Relaxed surfaces of BaSr4O5 (P-3m1)

Miller indices refer to the conventional cell with roughly a = 3.7 Å, c = 30.4 Å. A slab's termination, or an adsorbate's site, needn't be the most stable one. Unless it was free, the lattice is the bulk crystal's, which may come from another functional.

A (1 1 -2 20) slab (18 Ba, 90 O and 72 Sr atoms), relaxed in r2SCAN with the first 60 atoms held:
180
Lattice="6.3676 0 0 0 47.7178 0 0 0 25.6086" pbc="T T F"
O 4.245 10.641 11.416
O 0 1.202 11.542
Sr 1.061 3.563 11.512
O 2.123 5.924 11.482
Sr 3.184 8.285 11.452
Ba 5.306 13.132 11.542
Sr 3.184 17.978 11.632
O 2.123 20.334 11.596
Sr 3.184 41.837 11.632
O 4.245 44.198 11.602
Sr 5.306 46.559 11.572
O 4.245 15.622 11.668
Ba 1.061 22.825 11.723
O 0 34.754 11.723
Sr 1.061 37.115 11.693
O 2.123 39.476 11.663
O 2.123 25.315 11.849
Sr 3.184 27.671 11.813
O 4.245 30.032 11.783
Sr 5.306 32.393 11.753
Sr 0 6.869 12.624
O 1.061 9.225 12.587
Sr 4.245 2.147 12.684
O 5.306 4.508 12.654
Ba 2.123 11.715 12.714
Sr 2.123 45.143 12.744
O 3.184 47.504 12.714
O 1.061 14.206 12.84
Sr 0 16.562 12.804
O 5.306 18.918 12.768
O 5.306 38.06 12.834
Sr 0 40.421 12.804
O 1.061 42.782 12.774
Ba 4.245 21.409 12.895
Sr 2.123 30.977 12.925
O 3.184 33.338 12.895
Sr 4.245 35.699 12.865
O 5.306 23.899 13.021
Sr 0 26.255 12.985
O 1.061 28.616 12.955
O 2.123 3.092 13.825
Sr 3.184 5.453 13.796
O 4.245 7.809 13.759
Sr 1.061 0.731 13.856
Ba 5.306 10.299 13.886
O 2.123 17.502 13.94
O 4.245 41.366 13.946
Sr 5.306 43.726 13.916
O 0 46.087 13.886
O 4.245 12.79 14.012
Sr 3.184 15.146 13.976
Sr 1.061 34.283 14.037
O 2.123 36.644 14.006
Sr 3.184 39.005 13.976
Ba 1.061 19.992 14.067
O 4.245 27.2 14.127
Sr 5.306 29.561 14.097
O 0 31.922 14.067
O 2.123 22.483 14.193
Sr 3.184 24.839 14.156
Sr 6.131 12.58 8.013
Ba 1.884 17.681 8.035
Sr 1.951 3.126 8.127
Sr 4.064 7.852 8.062
O 5.101 10.171 8.126
O 0.717 14.889 8.103
O 0.891 0.739 8.247
O 3.002 5.451 8.183
Sr 0.133 22.339 8.204
Ba 4.485 27.349 8.213
Sr 4.083 41.397 8.248
Sr 6.201 46.118 8.187
O 1.073 19.997 8.304
O 5.576 24.679 8.285
Sr 1.973 36.684 8.311
O 5.144 43.743 8.308
Sr 6.28 32.004 8.38
O 0.937 34.334 8.438
O 3.03 39.031 8.37
O 5.313 29.681 8.488
O 2.194 8.673 9.24
Sr 3.191 11.072 9.2
O 4.258 13.383 9.191
Ba 5.179 16 9.174
Sr 5.346 1.632 9.312
O 0.085 3.955 9.302
Sr 1.096 6.357 9.254
O 3.977 18.414 9.292
Sr 3.098 20.795 9.374
O 2.042 23.115 9.354
Ba 1.173 25.705 9.35
Sr 1.108 39.907 9.433
O 2.218 42.239 9.417
Sr 3.227 44.626 9.373
O 4.336 46.957 9.358
O 2.394 28.104 9.479
Sr 3.289 30.477 9.548
O 4.377 32.812 9.531
Sr 5.365 35.198 9.495
O 0.102 37.524 9.477
O 1.012 12.05 10.091
O 3.16 2.6 10.243
Sr 4.272 4.95 10.206
O 5.274 7.32 10.164
Sr 0.015 9.672 10.15
Ba 2.085 14.531 10.194
Sr 2.155 0.224 10.271
O 5.27 21.773 10.29
Sr 0.035 43.22 10.335
O 1.042 45.599 10.303
O 0.966 17.13 10.397
Sr 6.261 19.41 10.411
Ba 4.251 24.254 10.416
O 3.181 36.164 10.429
Sr 4.284 38.504 10.401
O 5.291 40.88 10.364
O 1.107 31.451 10.504
Sr 2.183 33.793 10.474
O 5.398 26.825 10.618
Sr 0.111 29.094 10.593
Sr 6.257 4.03 15.015
O 0.969 6.299 14.99
O 5.26 1.673 15.105
Sr 4.185 47.049 15.135
Ba 2.116 8.87 15.192
Sr 0.106 13.714 15.198
O 5.402 15.994 15.212
O 1.076 39.962 15.245
Sr 2.084 42.338 15.208
O 3.187 44.677 15.179
O 1.098 11.35 15.319
Sr 4.213 32.9 15.338
O 5.325 35.243 15.305
Sr 6.333 37.621 15.273
Ba 4.283 18.593 15.414
O 1.094 25.804 15.445
Sr 2.096 28.173 15.403
O 3.207 30.524 15.365
O 5.355 21.074 15.518
Sr 6.353 23.451 15.458
O 1.99 0.312 16.078
Sr 3.079 2.647 16.061
O 3.973 5.02 16.13
O 6.265 43.318 16.132
Sr 1.003 45.644 16.114
Sr 3.27 12.329 16.235
Sr 3.141 36.216 16.236
O 4.15 38.603 16.192
Sr 5.26 40.934 16.175
Ba 5.194 7.419 16.258
O 4.326 10.008 16.254
O 2.39 14.71 16.316
O 6.283 29.169 16.307
Sr 1.021 31.492 16.297
O 2.032 33.885 16.25
Ba 1.189 17.124 16.435
O 2.109 19.741 16.417
Sr 3.176 22.052 16.409
O 4.174 24.451 16.369
Sr 5.271 26.767 16.355
O 1.054 3.443 17.121
Sr 0.088 1.12 17.229
O 3.337 41.811 17.238
O 5.431 46.508 17.17
O 0.791 8.445 17.323
O 5.295 13.127 17.305
O 1.224 37.098 17.3
Sr 4.394 44.158 17.298
Ba 1.882 5.775 17.395
Sr 6.235 10.785 17.405
O 3.366 27.673 17.426
O 5.476 32.385 17.362
Sr 0.167 34.724 17.421
Sr 2.285 39.445 17.361
O 5.651 18.235 17.505
O 1.267 22.953 17.483
Sr 2.304 25.272 17.547
Sr 4.417 29.998 17.482
Ba 4.483 15.443 17.574
Sr 0.236 20.544 17.596

A (0001) slab (4 Ba, 20 O and 16 Sr atoms), relaxed in r2SCAN with the first 30 atoms held:
40
Lattice="3.6763 0 0 0 6.3676 0 0 0 46.2213" pbc="T T F"
O 0 2.123 12.534
O 1.838 5.306 12.534
Ba 1.838 1.061 14.219
Ba 0 4.245 14.219
O 0 2.123 15.904
O 1.838 5.306 15.904
Sr 0 0 17.378
Sr 1.838 3.184 17.378
O 1.838 1.061 18.86
O 0 4.245 18.86
Sr 0 2.123 20.342
Sr 1.838 5.306 20.342
O 0 0 21.824
O 1.838 3.184 21.824
Sr 1.838 1.061 23.306
Sr 0 4.245 23.306
O 0 2.123 24.788
O 1.838 5.306 24.788
Sr 0 0 26.27
Sr 1.838 3.184 26.27
O 1.838 1.061 27.752
O 0 4.245 27.752
Sr 0 2.123 29.234
Sr 1.838 5.306 29.234
O 0 0 30.716
O 1.838 3.184 30.716
Sr 1.838 1.061 32.198
Sr 0 4.245 32.198
O 0 2.123 33.68
O 1.838 5.306 33.68
Ba 1.838 5.563 8.228
O 0 4.487 9.486
O 1.838 0.896 9.756
Sr 1.838 3.102 10.913
Sr 0 0.018 11.182
Sr 1.838 3.201 35.038
Sr 0 6.287 35.311
O 0 4.08 36.463
O 1.838 1.303 36.736
Ba 0 2.381 37.993
